Relaxed crystal structures

KAs4O6Cl (P6/mmm), relaxed in HSE06+D3:
{"group": "P6/mmm", "cell": {"a": 5.216, "c": 8.733}, "sites": [["K", "1a", 0, 0, 0], ["As", "4h", "1/3", "2/3", 0.2956], ["O", "6i", 0.5, 0, 0.1849], ["Cl", "1b", 0, 0, 0.5]]}

CsAs4O6Cl (P6/mmm), relaxed in HSE06+D3:
{"group": "P6/mmm", "cell": {"a": 5.236, "c": 9.42}, "sites": [["Cs", "1a", 0, 0, 0], ["As", "4h", "1/3", "2/3", 0.3104], ["O", "6i", 0.5, 0, 0.2081], ["Cl", "1b", 0, 0, 0.5]]}

CsSb4O6Cl (P6/mmm), relaxed in HSE06+D3:
{"group": "P6/mmm", "cell": {"a": 5.71, "c": 9.534}, "sites": [["Cs", "1a", 0, 0, 0], ["Sb", "4h", "1/3", "2/3", 0.2991], ["O", "6i", 0.5, 0, 0.1886], ["Cl", "1b", 0, 0, 0.5]]}

CsSb4O6I (P6/mmm), relaxed in HSE06+D3:
{"group": "P6/mmm", "cell": {"a": 5.739, "c": 9.535}, "sites": [["Cs", "1a", 0, 0, 0], ["Sb", "4h", "1/3", "2/3", 0.2954], ["O", "6i", 0.5, 0, 0.1854], ["I", "1b", 0, 0, 0.5]]}

CsAs4O6F (P6/mmm), relaxed in HSE06+D3:
{"group": "P6/mmm", "cell": {"a": 5.213, "c": 9.393}, "sites": [["Cs", "1a", 0, 0, 0], ["As", "4h", "1/3", "2/3", 0.3135], ["O", "6i", 0.5, 0, 0.2107], ["F", "1b", 0, 0, 0.5]]}

CsAs4O6F (C2/m), relaxed in HSE06+D3:
{"group": "C2/m", "cell": {"a": 5.266, "b": 9.101, "c": 8.889, "beta": 102.54}, "sites": [["Cs", "2a", 0, 0, 0], ["As", "8j", 0.1284, 0.3353, 0.3357], ["O", "4i", 0.5705, 0, 0.2235], ["O", "8j", 0.3376, 0.2544, 0.2264], ["F", "2c", 0, 0, 0.5]]}

CsAs4O6I (P6/mmm), relaxed in HSE06+D3:
{"group": "P6/mmm", "cell": {"a": 5.268, "c": 9.548}, "sites": [["Cs", "1a", 0, 0, 0], ["As", "4h", "1/3", "2/3", 0.3033], ["O", "6i", 0.5, 0, 0.2025], ["I", "1b", 0, 0, 0.5]]}

CsAs4O6F (C2), relaxed in HSE06+D3:
{"group": "C2", "cell": {"a": 5.108, "b": 9.097, "c": 10.558, "beta": 102.95}, "sites": [["Cs", "2a", 0, 0, 0], ["F", "2a", 0, 0.3297, 0], ["As", "4c", 0.1666, 0.3481, 0.3477], ["As", "4c", 0.1686, 0.6682, 0.3519], ["O", "4c", 0.5682, 0.0097, 0.2552], ["O", "4c", 0.4184, 0.2892, 0.2686], ["O", "4c", 0.4149, 0.7255, 0.2687]]}

CsAs4O6F (C2/m), relaxed in HSE06+D3:
{"group": "C2/m", "cell": {"a": 9.152, "b": 5.216, "c": 8.987, "beta": 101.55}, "sites": [["Cs", "2a", 0, 0, 0], ["As", "4i", 0.4001, 0, 0.3291], ["As", "4i", 0.7357, 0, 0.3337], ["O", "4i", 0.5446, 0, 0.2233], ["O", "8j", 0.2926, 0.2505, 0.2219], ["F", "2c", 0, 0, 0.5]]}

KAs4O6F (C2/m), relaxed in HSE06+D3:
{"group": "C2/m", "cell": {"a": 9.118, "b": 5.191, "c": 8.336, "beta": 102.53}, "sites": [["K", "2a", 0, 0, 0], ["As", "4i", 0.3956, 0, 0.3146], ["As", "4i", 0.7304, 0, 0.3192], ["O", "4i", 0.5378, 0, 0.199], ["O", "8j", 0.2857, 0.2503, 0.1982], ["F", "2c", 0, 0, 0.5]]}
